Relaxed structures from a DFT study of Os on Nb's site at the coherent twin boundary on (112) in Nb (Im-3m)

They can include metastable forms and reference structures, such as a clean host or a free molecule. Learned potentials proposed many of the starting structures, and made any amorphous part.

A guest at one site (Nb155Os), relaxed in r2SCAN with the slip held:
156
Lattice="0 -9.3442 0 8.5832 4.6721 0 0 0 35.1298" pbc="T T T"
Nb 0.508 -7.008 0.677
Nb 3.37 -7.008 0.672
Nb 0.504 -2.336 0.675
Nb 3.361 -2.336 0.675
Nb 6.225 -2.336 0.672
Nb 6.231 2.336 0.668
Nb 2.417 -4.67 2.024
Nb 5.284 -4.669 2.016
Nb 8.14 -4.669 2.018
Nb 2.417 -0.002 2.024
Nb 5.284 -0.003 2.016
Nb 8.14 -0.003 2.018
Nb 1.464 -7.008 3.377
Nb 1.461 -2.336 3.385
Nb 4.32 -2.336 3.376
Nb 7.183 -2.336 3.379
Nb 4.326 2.336 3.356
Nb 7.184 2.336 3.372
Nb 0.503 -4.669 4.732
Nb 3.365 -4.668 4.737
Nb 6.222 -4.668 4.726
Nb 0.503 -0.003 4.732
Nb 3.365 -0.004 4.737
Nb 6.222 -0.004 4.726
Nb 2.397 -7.008 6.058
Nb 2.387 -2.336 6.081
Nb 5.248 -2.336 6.07
Nb 8.126 -2.336 6.11
Nb 5.228 2.336 6.058
Nb 8.113 2.336 6.075
Nb 1.41 -4.707 7.407
Nb 4.288 -4.678 7.399
Nb 7.151 -4.697 7.374
Nb 1.41 0.035 7.407
Nb 4.288 0.006 7.399
Nb 7.151 0.025 7.374
Os 0.552 -7.008 8.685
Nb 3.348 -7.008 8.745
Nb 0.592 -2.336 8.781
Nb 3.46 -2.336 8.775
Nb 6.392 -2.336 8.755
Nb 6.301 2.336 8.759
Nb 2.014 -4.7 10.11
Nb 4.891 -4.677 10.106
Nb 7.764 -4.644 10.087
Nb 2.014 0.028 10.11
Nb 4.891 0.004 10.106
Nb 7.764 -0.028 10.087
Nb 0.014 -7.008 11.425
Nb 2.876 -7.008 11.513
Nb 0.009 -2.336 11.483
Nb 2.873 -2.336 11.494
Nb 5.737 -2.336 11.481
Nb 5.73 2.336 11.501
Nb 0.949 -4.682 12.797
Nb 3.817 -4.669 12.81
Nb 6.682 -4.661 12.808
Nb 0.949 0.01 12.797
Nb 3.817 -0.003 12.81
Nb 6.682 -0.011 12.808
Nb 1.928 -7.008 14.149
Nb 1.936 -2.336 14.144
Nb 7.66 2.336 14.144
Nb 4.793 -2.336 14.163
Nb 7.652 -2.336 14.153
Nb 4.801 2.336 14.16
Nb 0.028 -4.676 15.501
Nb 2.891 -4.673 15.504
Nb 5.754 -4.67 15.513
Nb 0.028 0.004 15.501
Nb 2.891 0.001 15.504
Nb 5.754 -0.002 15.513
Nb 0.984 -7.008 16.857
Nb 3.852 -7.008 16.865
Nb 0.983 -2.336 16.853
Nb 3.839 -2.336 16.866
Nb 6.699 -2.336 16.869
Nb 6.711 2.336 16.86
Nb 1.929 -4.673 18.205
Nb 4.791 -4.673 18.214
Nb 7.653 -4.671 18.212
Nb 1.929 0.001 18.205
Nb 4.791 0.001 18.214
Nb 7.653 -0.001 18.212
Nb 0.017 -7.008 19.558
Nb 2.877 -7.008 19.555
Nb 0.014 -2.336 19.556
Nb 2.873 -2.336 19.556
Nb 5.736 -2.336 19.559
Nb 5.739 2.336 19.561
Nb 0.969 -4.672 20.911
Nb 3.83 -4.673 20.914
Nb 6.692 -4.672 20.915
Nb 0.969 0 20.911
Nb 3.83 0 20.914
Nb 6.692 0 20.915
Nb 1.926 -7.008 22.267
Nb 1.924 -2.336 22.267
Nb 4.786 -2.336 22.269
Nb 7.649 -2.336 22.269
Nb 4.786 2.336 22.271
Nb 7.647 2.336 22.27
Nb 0.039 -4.672 23.615
Nb 2.899 -4.672 23.613
Nb 5.76 -4.672 23.616
Nb 0.039 0 23.615
Nb 2.899 0 23.613
Nb 5.76 0 23.616
Nb 0.982 -7.008 24.94
Nb 3.842 -7.008 24.94
Nb 0.982 -2.336 24.939
Nb 3.843 -2.336 24.938
Nb 6.704 -2.336 24.94
Nb 6.704 2.336 24.942
Nb 1.823 -4.672 26.323
Nb 4.685 -4.672 26.323
Nb 7.546 -4.672 26.323
Nb 1.823 0 26.323
Nb 4.685 0 26.323
Nb 7.546 0 26.323
Nb 0.394 -7.008 27.687
Nb 3.256 -7.008 27.689
Nb 0.395 -2.336 27.688
Nb 3.257 -2.336 27.689
Nb 6.117 -2.336 27.688
Nb 6.116 2.336 27.688
Nb 2.416 -4.671 29.071
Nb 5.276 -4.671 29.071
Nb 8.138 -4.672 29.071
Nb 2.416 -0.001 29.071
Nb 5.276 -0.001 29.071
Nb 8.138 0 29.071
Nb 1.473 -7.008 30.397
Nb 1.471 -2.336 30.397
Nb 4.333 -2.336 30.397
Nb 7.196 -2.336 30.395
Nb 4.333 2.336 30.397
Nb 7.193 2.336 30.395
Nb 0.499 -4.672 31.744
Nb 3.36 -4.671 31.743
Nb 6.222 -4.671 31.741
Nb 0.499 0 31.744
Nb 3.36 -0.001 31.743
Nb 6.222 -0.002 31.741
Nb 2.409 -7.008 33.101
Nb 2.404 -2.336 33.099
Nb 5.266 -2.336 33.098
Nb 8.13 -2.336 33.098
Nb 5.268 2.336 33.096
Nb 8.127 2.336 33.096
Nb 1.45 -4.673 34.455
Nb 4.31 -4.671 34.453
Nb 7.173 -4.671 34.452
Nb 1.45 0.001 34.455
Nb 4.31 -0.001 34.453
Nb 7.173 -0.001 34.452

A guest at one site (Nb155Os), relaxed in r2SCAN with the slip held:
156
Lattice="0 -9.3442 0 8.5832 4.6721 0 0 0 35.1298" pbc="T T T"
Nb 0.501 -7.009 0.668
Nb 3.363 -7.008 0.671
Nb 0.501 -2.335 0.668
Nb 3.363 -2.336 0.671
Nb 6.227 -2.334 0.671
Nb 6.227 2.334 0.671
Nb 2.425 -4.672 2.021
Nb 5.277 -4.672 2.015
Nb 8.136 -4.672 2.017
Nb 2.413 0 2.021
Nb 5.281 0 2.003
Nb 8.145 0 2.023
Nb 1.457 -7.005 3.366
Nb 1.457 -2.339 3.366
Nb 4.319 -2.333 3.379
Nb 7.183 -2.342 3.378
Nb 4.319 2.333 3.379
Nb 7.183 2.342 3.378
Nb 0.508 -4.672 4.726
Nb 3.369 -4.672 4.722
Nb 6.229 -4.672 4.72
Nb 3.355 0 4.715
Nb 6.199 0 4.719
Nb 0.524 0 4.756
Nb 2.374 -7.047 6.069
Nb 2.374 -2.297 6.069
Nb 5.251 -2.34 6.069
Nb 8.11 -2.33 6.052
Nb 5.251 2.34 6.069
Nb 8.11 2.33 6.052
Nb 1.441 -4.672 7.372
Nb 4.286 -4.672 7.372
Nb 7.217 -4.672 7.38
Os 1.427 0 7.353
Nb 4.232 0 7.391
Nb 7.162 0 7.373
Nb 0.596 -7.048 8.712
Nb 0.596 -2.297 8.712
Nb 3.436 -7.011 8.757
Nb 3.436 -2.334 8.757
Nb 6.31 -2.331 8.752
Nb 6.31 2.331 8.752
Nb 2.018 -4.672 10.092
Nb 4.895 -4.672 10.118
Nb 7.732 -4.672 10.12
Nb 2.026 0 10.065
Nb 4.902 0 10.11
Nb 7.765 0 10.106
Nb 0.008 -7.012 11.48
Nb 2.868 -7.02 11.488
Nb 0.008 -2.332 11.48
Nb 2.868 -2.325 11.488
Nb 5.732 -2.338 11.495
Nb 5.732 2.338 11.495
Nb 0.953 -4.672 12.803
Nb 3.814 -4.672 12.812
Nb 6.671 -4.672 12.823
Nb 0.957 0 12.801
Nb 3.818 0 12.809
Nb 6.68 0 12.822
Nb 1.931 -7.01 14.148
Nb 1.931 -2.334 14.148
Nb 4.791 -2.335 14.157
Nb 7.655 -2.337 14.16
Nb 4.791 2.335 14.157
Nb 7.655 2.337 14.16
Nb 0.027 -4.672 15.508
Nb 2.888 -4.672 15.505
Nb 5.75 -4.672 15.516
Nb 0.029 0 15.511
Nb 2.886 0 15.509
Nb 5.748 0 15.517
Nb 0.983 -7.008 16.864
Nb 3.843 -7.007 16.866
Nb 0.983 -2.336 16.864
Nb 3.843 -2.337 16.866
Nb 6.705 -2.336 16.87
Nb 6.705 2.336 16.87
Nb 1.93 -4.672 18.21
Nb 4.791 -4.672 18.215
Nb 7.652 -4.672 18.218
Nb 1.929 0 18.212
Nb 4.79 0 18.214
Nb 7.653 0 18.214
Nb 0.015 -7.007 19.563
Nb 2.875 -7.008 19.559
Nb 0.015 -2.337 19.563
Nb 2.875 -2.336 19.559
Nb 5.737 -2.336 19.563
Nb 5.737 2.336 19.563
Nb 0.971 -4.672 20.916
Nb 3.832 -4.672 20.917
Nb 6.694 -4.672 20.919
Nb 0.971 0 20.917
Nb 3.832 0 20.916
Nb 6.693 0 20.918
Nb 1.928 -7.008 22.271
Nb 1.928 -2.336 22.271
Nb 4.788 -2.336 22.271
Nb 7.65 -2.336 22.273
Nb 4.788 2.336 22.271
Nb 7.65 2.336 22.273
Nb 0.04 -4.672 23.617
Nb 2.901 -4.672 23.616
Nb 5.762 -4.672 23.617
Nb 0.041 0 23.618
Nb 2.902 0 23.617
Nb 5.762 0 23.617
Nb 0.984 -7.008 24.943
Nb 3.845 -7.008 24.942
Nb 0.984 -2.336 24.943
Nb 3.845 -2.336 24.942
Nb 6.706 -2.336 24.943
Nb 6.706 2.336 24.943
Nb 1.826 -4.672 26.325
Nb 4.687 -4.672 26.325
Nb 7.549 -4.672 26.325
Nb 1.826 0 26.325
Nb 4.687 0 26.326
Nb 7.549 0 26.325
Nb 0.396 -7.009 27.69
Nb 3.256 -7.008 27.69
Nb 0.396 -2.336 27.69
Nb 3.256 -2.336 27.69
Nb 6.117 -2.336 27.689
Nb 6.117 2.336 27.689
Nb 2.414 -4.672 29.072
Nb 5.277 -4.672 29.074
Nb 8.138 -4.672 29.073
Nb 2.415 0 29.072
Nb 5.276 0 29.073
Nb 8.137 0 29.071
Nb 1.471 -7.008 30.399
Nb 1.471 -2.336 30.399
Nb 4.333 -2.336 30.398
Nb 7.193 -2.337 30.397
Nb 4.333 2.336 30.398
Nb 7.193 2.337 30.397
Nb 0.496 -4.672 31.743
Nb 3.357 -4.672 31.743
Nb 6.22 -4.672 31.744
Nb 0.498 0 31.742
Nb 3.361 0 31.743
Nb 6.221 0 31.742
Nb 2.403 -7.009 33.098
Nb 2.403 -2.335 33.098
Nb 5.264 -2.336 33.097
Nb 8.126 -2.336 33.097
Nb 5.264 2.336 33.097
Nb 8.126 2.336 33.097
Nb 1.45 -4.672 34.455
Nb 4.307 -4.672 34.454
Nb 7.168 -4.672 34.457
Nb 1.45 0 34.455
Nb 4.311 0 34.453
Nb 7.173 0 34.453

A guest at one site (Nb155Os), relaxed in r2SCAN with the slip held:
156
Lattice="0 -9.3442 0 8.5832 4.6721 0 0 0 35.1298" pbc="T T T"
Nb 0.506 -7.008 0.679
Nb 3.363 -7.008 0.68
Nb 0.51 -2.336 0.68
Nb 3.371 -2.336 0.681
Nb 6.226 -2.336 0.672
Nb 6.23 2.336 0.655
Nb 2.418 -4.67 2.022
Nb 5.277 -4.674 2.024
Nb 8.143 -4.666 2.022
Nb 2.418 -0.002 2.022
Nb 5.277 0.002 2.024
Nb 8.143 -0.006 2.022
Nb 1.482 -7.008 3.419
Nb 1.457 -2.336 3.382
Nb 4.316 -2.336 3.37
Nb 7.184 -2.336 3.37
Nb 4.312 2.336 3.359
Nb 7.158 2.336 3.362
Nb 0.499 -4.668 4.715
Nb 3.345 -4.715 4.735
Nb 6.225 -4.668 4.719
Nb 0.499 -0.004 4.715
Nb 3.345 0.042 4.735
Nb 6.225 -0.004 4.719
Os 2.389 -7.008 6.043
Nb 5.244 -2.336 6.042
Nb 8.163 -2.336 6.049
Nb 5.197 2.336 6.047
Nb 2.387 -2.336 6.054
Nb 8.11 2.336 6.061
Nb 1.446 -4.705 7.343
Nb 1.446 0.033 7.343
Nb 4.286 -4.677 7.37
Nb 7.153 -4.68 7.37
Nb 4.286 0.005 7.37
Nb 7.153 0.008 7.37
Nb 0.591 -7.008 8.74
Nb 3.402 -7.008 8.683
Nb 3.445 -2.336 8.738
Nb 6.332 -2.336 8.742
Nb 6.281 2.336 8.742
Nb 0.583 -2.336 8.754
Nb 2.032 -4.679 10.099
Nb 4.888 -4.672 10.092
Nb 7.758 -4.672 10.102
Nb 2.032 0.007 10.099
Nb 4.888 0 10.092
Nb 7.758 0 10.102
Nb 0.01 -7.008 11.499
Nb 2.866 -7.008 11.482
Nb 0.011 -2.336 11.484
Nb 2.875 -2.336 11.48
Nb 5.738 -2.336 11.486
Nb 5.731 2.336 11.488
Nb 0.956 -4.672 12.814
Nb 3.817 -4.674 12.807
Nb 6.677 -4.671 12.811
Nb 0.956 0 12.814
Nb 3.817 0.001 12.807
Nb 6.677 -0.001 12.811
Nb 1.933 -7.008 14.155
Nb 1.931 -2.336 14.154
Nb 4.79 -2.336 14.152
Nb 7.652 -2.336 14.16
Nb 4.792 2.336 14.152
Nb 7.653 2.336 14.153
Nb 0.027 -4.672 15.514
Nb 2.888 -4.672 15.51
Nb 5.748 -4.673 15.51
Nb 0.027 0 15.514
Nb 2.888 0 15.51
Nb 5.748 0.001 15.51
Nb 0.983 -7.008 16.869
Nb 3.844 -7.008 16.866
Nb 0.982 -2.336 16.867
Nb 3.843 -2.336 16.864
Nb 6.705 -2.336 16.868
Nb 6.704 2.336 16.867
Nb 1.929 -4.672 18.215
Nb 4.79 -4.672 18.212
Nb 7.652 -4.672 18.215
Nb 1.929 0 18.215
Nb 4.79 0 18.212
Nb 7.652 0 18.215
Nb 0.015 -7.008 19.563
Nb 2.876 -7.008 19.563
Nb 0.015 -2.336 19.563
Nb 2.876 -2.336 19.562
Nb 5.736 -2.336 19.562
Nb 5.736 2.336 19.561
Nb 0.971 -4.672 20.919
Nb 3.832 -4.672 20.918
Nb 6.692 -4.672 20.917
Nb 0.971 0 20.919
Nb 3.832 0 20.918
Nb 6.692 0 20.917
Nb 1.927 -7.008 22.273
Nb 1.926 -2.336 22.274
Nb 4.788 -2.336 22.273
Nb 7.649 -2.336 22.273
Nb 4.788 2.336 22.273
Nb 7.648 2.336 22.273
Nb 0.039 -4.672 23.619
Nb 2.9 -4.672 23.619
Nb 5.761 -4.672 23.619
Nb 0.039 0 23.619
Nb 2.9 0 23.619
Nb 5.761 0 23.619
Nb 0.983 -7.008 24.944
Nb 3.844 -7.008 24.945
Nb 0.983 -2.336 24.945
Nb 3.844 -2.336 24.945
Nb 6.705 -2.336 24.944
Nb 6.705 2.336 24.944
Nb 1.825 -4.672 26.327
Nb 4.686 -4.672 26.328
Nb 7.547 -4.672 26.327
Nb 1.825 0 26.327
Nb 4.686 -0.001 26.328
Nb 7.547 0 26.327
Nb 0.395 -7.008 27.693
Nb 3.256 -7.008 27.693
Nb 0.395 -2.336 27.692
Nb 3.256 -2.336 27.693
Nb 6.118 -2.336 27.693
Nb 6.118 2.336 27.692
Nb 2.416 -4.672 29.077
Nb 5.277 -4.672 29.076
Nb 8.138 -4.672 29.075
Nb 2.416 0 29.077
Nb 5.277 0 29.076
Nb 8.138 0 29.075
Nb 1.474 -7.008 30.4
Nb 1.472 -2.336 30.401
Nb 4.332 -2.336 30.401
Nb 7.195 -2.336 30.401
Nb 4.335 2.336 30.402
Nb 7.196 2.336 30.399
Nb 0.501 -4.672 31.745
Nb 3.361 -4.672 31.748
Nb 6.222 -4.672 31.746
Nb 0.501 0 31.745
Nb 3.361 0 31.748
Nb 6.222 0 31.746
Nb 2.406 -7.008 33.106
Nb 2.408 -2.336 33.106
Nb 5.265 -2.336 33.102
Nb 8.126 -2.336 33.103
Nb 5.269 2.336 33.101
Nb 8.133 2.336 33.101
Nb 1.449 -4.674 34.459
Nb 4.31 -4.672 34.46
Nb 7.176 -4.673 34.455
Nb 1.449 0.001 34.459
Nb 4.31 0 34.46
Nb 7.176 0.001 34.455

A guest at one site (Nb155Os), relaxed in r2SCAN with the slip held:
156
Lattice="0 -9.3442 0 8.5832 4.6721 0 0 0 35.1298" pbc="T T T"
Nb 3.345 -7.054 0.687
Nb 0.498 -7.001 0.663
Nb 0.498 -2.343 0.663
Nb 3.345 -2.29 0.687
Nb 6.223 -2.342 0.669
Nb 6.223 2.342 0.669
Nb 2.413 -4.672 1.999
Nb 5.268 -4.672 2
Nb 8.187 -4.672 2.006
Os 2.406 0 2
Nb 5.216 0 1.999
Nb 8.139 0 2.006
Nb 1.469 -7.055 3.322
Nb 1.469 -2.29 3.322
Nb 4.312 -2.338 3.348
Nb 7.175 -2.329 3.345
Nb 4.312 2.338 3.348
Nb 7.175 2.329 3.345
Nb 3.339 0 4.642
Nb 0.499 -4.672 4.691
Nb 3.353 -4.672 4.686
Nb 6.235 -4.672 4.701
Nb 0.502 0 4.699
Nb 6.218 0 4.694
Nb 2.385 -7.009 6.03
Nb 2.385 -2.335 6.03
Nb 5.242 -2.329 6.03
Nb 8.109 -2.336 6.029
Nb 5.242 2.329 6.03
Nb 8.109 2.336 6.029
Nb 1.44 0 7.347
Nb 1.437 -4.672 7.355
Nb 4.294 -4.672 7.353
Nb 7.156 -4.672 7.37
Nb 4.298 0 7.355
Nb 7.162 0 7.361
Nb 0.597 -7.009 8.737
Nb 3.457 -7.01 8.74
Nb 0.597 -2.335 8.737
Nb 3.457 -2.334 8.74
Nb 6.315 -2.336 8.74
Nb 6.315 2.336 8.74
Nb 2.027 -4.672 10.105
Nb 4.886 -4.672 10.104
Nb 7.748 -4.672 10.106
Nb 2.027 0 10.102
Nb 4.892 0 10.108
Nb 7.751 0 10.105
Nb 0.01 -7.008 11.488
Nb 2.871 -7.009 11.488
Nb 0.01 -2.336 11.488
Nb 2.871 -2.335 11.488
Nb 5.732 -2.336 11.49
Nb 5.732 2.336 11.49
Nb 0.954 -4.672 12.814
Nb 3.814 -4.672 12.814
Nb 6.676 -4.672 12.816
Nb 0.954 0 12.812
Nb 3.815 0 12.816
Nb 6.677 0 12.816
Nb 1.928 -7.008 14.16
Nb 1.928 -2.336 14.16
Nb 4.789 -2.336 14.16
Nb 7.651 -2.336 14.161
Nb 4.789 2.336 14.16
Nb 7.651 2.336 14.161
Nb 0.024 -4.672 15.516
Nb 2.885 -4.672 15.516
Nb 5.747 -4.672 15.516
Nb 0.025 0 15.516
Nb 2.885 0 15.516
Nb 5.747 0 15.517
Nb 0.981 -7.008 16.872
Nb 3.842 -7.008 16.872
Nb 0.981 -2.336 16.872
Nb 3.842 -2.336 16.872
Nb 6.703 -2.336 16.872
Nb 6.703 2.336 16.872
Nb 1.928 -4.672 18.219
Nb 4.79 -4.672 18.22
Nb 7.651 -4.672 18.22
Nb 1.928 0 18.22
Nb 4.79 0 18.22
Nb 7.651 0 18.22
Nb 0.015 -7.008 19.568
Nb 2.876 -7.008 19.568
Nb 0.015 -2.336 19.568
Nb 2.876 -2.336 19.568
Nb 5.737 -2.336 19.568
Nb 5.737 2.336 19.568
Nb 0.972 -4.672 20.924
Nb 3.833 -4.672 20.924
Nb 6.693 -4.672 20.924
Nb 0.971 0 20.924
Nb 3.833 0 20.924
Nb 6.694 0 20.924
Nb 1.929 -7.008 22.28
Nb 1.929 -2.336 22.28
Nb 4.79 -2.336 22.28
Nb 7.651 -2.336 22.28
Nb 4.79 2.336 22.28
Nb 7.651 2.336 22.28
Nb 0.042 -4.672 23.626
Nb 2.903 -4.672 23.626
Nb 5.764 -4.672 23.625
Nb 0.042 0 23.625
Nb 2.904 0 23.626
Nb 5.764 0 23.626
Nb 0.986 -7.008 24.951
Nb 3.848 -7.008 24.952
Nb 0.986 -2.336 24.951
Nb 3.848 -2.336 24.952
Nb 6.708 -2.337 24.951
Nb 6.708 2.337 24.951
Nb 1.83 -4.672 26.335
Nb 4.69 -4.672 26.334
Nb 7.551 -4.672 26.334
Nb 1.829 0 26.332
Nb 4.691 0 26.335
Nb 7.552 0 26.334
Nb 0.4 -7.009 27.699
Nb 3.259 -7.009 27.7
Nb 0.4 -2.336 27.699
Nb 3.259 -2.335 27.7
Nb 6.12 -2.336 27.7
Nb 6.12 2.336 27.7
Nb 2.418 -4.672 29.085
Nb 5.277 -4.672 29.083
Nb 8.139 -4.672 29.086
Nb 2.418 0 29.086
Nb 5.28 0 29.083
Nb 8.142 0 29.082
Nb 1.473 -7.01 30.409
Nb 1.473 -2.335 30.409
Nb 4.334 -2.336 30.411
Nb 7.199 -2.336 30.407
Nb 4.334 2.336 30.411
Nb 7.199 2.336 30.407
Nb 6.224 0 31.737
Nb 0.505 -4.672 31.756
Nb 3.365 -4.672 31.756
Nb 6.222 -4.672 31.752
Nb 0.5 0 31.759
Nb 3.358 0 31.76
Nb 2.402 -7.007 33.109
Nb 2.402 -2.337 33.109
Nb 5.262 -2.334 33.113
Nb 8.127 -2.342 33.108
Nb 5.262 2.334 33.113
Nb 8.127 2.342 33.108
Nb 4.305 0 34.45
Nb 7.15 0 34.448
Nb 1.452 -4.672 34.462
Nb 4.307 -4.672 34.459
Nb 7.172 -4.672 34.456
Nb 1.47 0 34.512

A guest at one site (Nb155Os), relaxed in r2SCAN with the slip held:
156
Lattice="0 -9.3442 0 8.5832 4.6721 0 0 0 35.1298" pbc="T T T"
Os 0.498 -7.008 0.657
Nb 3.305 -7.008 0.654
Nb 0.498 -2.336 0.657
Nb 3.355 -2.336 0.653
Nb 6.274 -2.336 0.66
Nb 6.224 2.336 0.661
Nb 2.408 -4.666 1.992
Nb 5.269 -4.679 1.992
Nb 8.147 -4.626 1.972
Nb 2.408 -0.006 1.992
Nb 5.269 0.007 1.992
Nb 8.147 -0.046 1.972
Nb 1.431 -7.008 3.287
Nb 1.449 -2.336 3.334
Nb 4.331 -2.336 3.349
Nb 7.179 -2.336 3.347
Nb 4.312 2.336 3.342
Nb 7.178 2.336 3.338
Nb 0.498 -4.671 4.687
Nb 3.355 -4.678 4.686
Nb 6.22 -4.671 4.685
Nb 0.498 -0.001 4.687
Nb 3.355 0.006 4.686
Nb 6.22 -0.001 4.685
Nb 2.382 -7.008 6.029
Nb 2.379 -2.336 6.031
Nb 5.241 -2.336 6.047
Nb 8.107 -2.336 6.026
Nb 5.244 2.336 6.035
Nb 8.101 2.336 6.03
Nb 1.44 -4.672 7.358
Nb 4.298 -4.672 7.361
Nb 7.163 -4.672 7.356
Nb 1.44 0 7.358
Nb 4.298 0 7.361
Nb 7.163 0 7.356
Nb 0.597 -7.008 8.738
Nb 3.458 -7.008 8.739
Nb 0.594 -2.336 8.739
Nb 3.453 -2.336 8.742
Nb 6.316 -2.336 8.742
Nb 6.319 2.336 8.742
Nb 2.027 -4.673 10.108
Nb 4.889 -4.673 10.108
Nb 7.75 -4.672 10.106
Nb 2.027 0.001 10.108
Nb 4.889 0.001 10.108
Nb 7.75 -0.001 10.106
Nb 0.011 -7.008 11.49
Nb 2.872 -7.008 11.491
Nb 0.009 -2.336 11.49
Nb 2.871 -2.336 11.49
Nb 5.732 -2.336 11.49
Nb 5.732 2.336 11.492
Nb 0.954 -4.672 12.816
Nb 3.815 -4.672 12.817
Nb 6.676 -4.672 12.816
Nb 0.954 0 12.816
Nb 3.815 0 12.817
Nb 6.676 0 12.816
Nb 1.929 -7.008 14.162
Nb 1.928 -2.336 14.161
Nb 4.789 -2.336 14.162
Nb 7.651 -2.336 14.162
Nb 4.79 2.336 14.163
Nb 7.651 2.336 14.162
Nb 0.024 -4.672 15.518
Nb 2.885 -4.672 15.518
Nb 5.747 -4.672 15.518
Nb 0.024 0 15.518
Nb 2.885 0 15.518
Nb 5.747 0 15.518
Nb 0.981 -7.008 16.874
Nb 3.842 -7.008 16.874
Nb 0.981 -2.336 16.873
Nb 3.842 -2.336 16.874
Nb 6.703 -2.336 16.874
Nb 6.703 2.336 16.874
Nb 1.929 -4.672 18.222
Nb 4.79 -4.672 18.222
Nb 7.651 -4.672 18.222
Nb 1.929 0 18.222
Nb 4.79 0 18.222
Nb 7.651 0 18.222
Nb 0.015 -7.008 19.57
Nb 2.876 -7.008 19.57
Nb 0.015 -2.336 19.57
Nb 2.876 -2.336 19.57
Nb 5.737 -2.336 19.57
Nb 5.737 2.336 19.57
Nb 0.972 -4.672 20.926
Nb 3.833 -4.672 20.926
Nb 6.694 -4.672 20.926
Nb 0.972 0 20.926
Nb 3.833 0 20.926
Nb 6.694 0 20.926
Nb 1.928 -7.008 22.282
Nb 1.928 -2.336 22.282
Nb 4.789 -2.336 22.281
Nb 7.65 -2.336 22.282
Nb 4.79 2.336 22.282
Nb 7.651 2.336 22.282
Nb 0.042 -4.672 23.628
Nb 2.903 -4.672 23.628
Nb 5.764 -4.672 23.627
Nb 0.042 0 23.628
Nb 2.903 0 23.628
Nb 5.764 0 23.627
Nb 0.985 -7.008 24.954
Nb 3.847 -7.008 24.953
Nb 0.987 -2.336 24.954
Nb 3.847 -2.336 24.952
Nb 6.707 -2.336 24.953
Nb 6.708 2.336 24.954
Nb 1.829 -4.673 26.337
Nb 4.69 -4.671 26.335
Nb 7.552 -4.671 26.336
Nb 1.829 0.001 26.337
Nb 4.69 -0.001 26.335
Nb 7.552 -0.001 26.336
Nb 0.399 -7.008 27.706
Nb 3.263 -7.008 27.701
Nb 0.402 -2.336 27.705
Nb 3.26 -2.336 27.702
Nb 6.121 -2.336 27.705
Nb 6.126 2.336 27.702
Nb 2.416 -4.672 29.088
Nb 5.281 -4.672 29.083
Nb 8.139 -4.672 29.085
Nb 2.416 0 29.088
Nb 5.281 0 29.083
Nb 8.139 0 29.085
Nb 1.472 -7.008 30.418
Nb 1.478 -2.336 30.414
Nb 4.335 -2.336 30.408
Nb 7.197 -2.336 30.415
Nb 4.338 2.336 30.396
Nb 7.2 2.336 30.413
Nb 0.498 -4.671 31.757
Nb 3.359 -4.673 31.759
Nb 6.225 -4.666 31.757
Nb 0.498 -0.001 31.757
Nb 3.359 0.001 31.759
Nb 6.225 -0.006 31.757
Nb 2.4 -7.008 33.097
Nb 2.401 -2.336 33.105
Nb 5.267 -2.336 33.102
Nb 5.248 2.336 33.095
Nb 8.13 2.336 33.109
Nb 8.148 -2.336 33.157
Nb 1.432 -4.718 34.471
Nb 4.31 -4.665 34.452
Nb 7.171 -4.678 34.452
Nb 1.432 0.046 34.471
Nb 4.31 -0.007 34.452
Nb 7.171 0.006 34.452
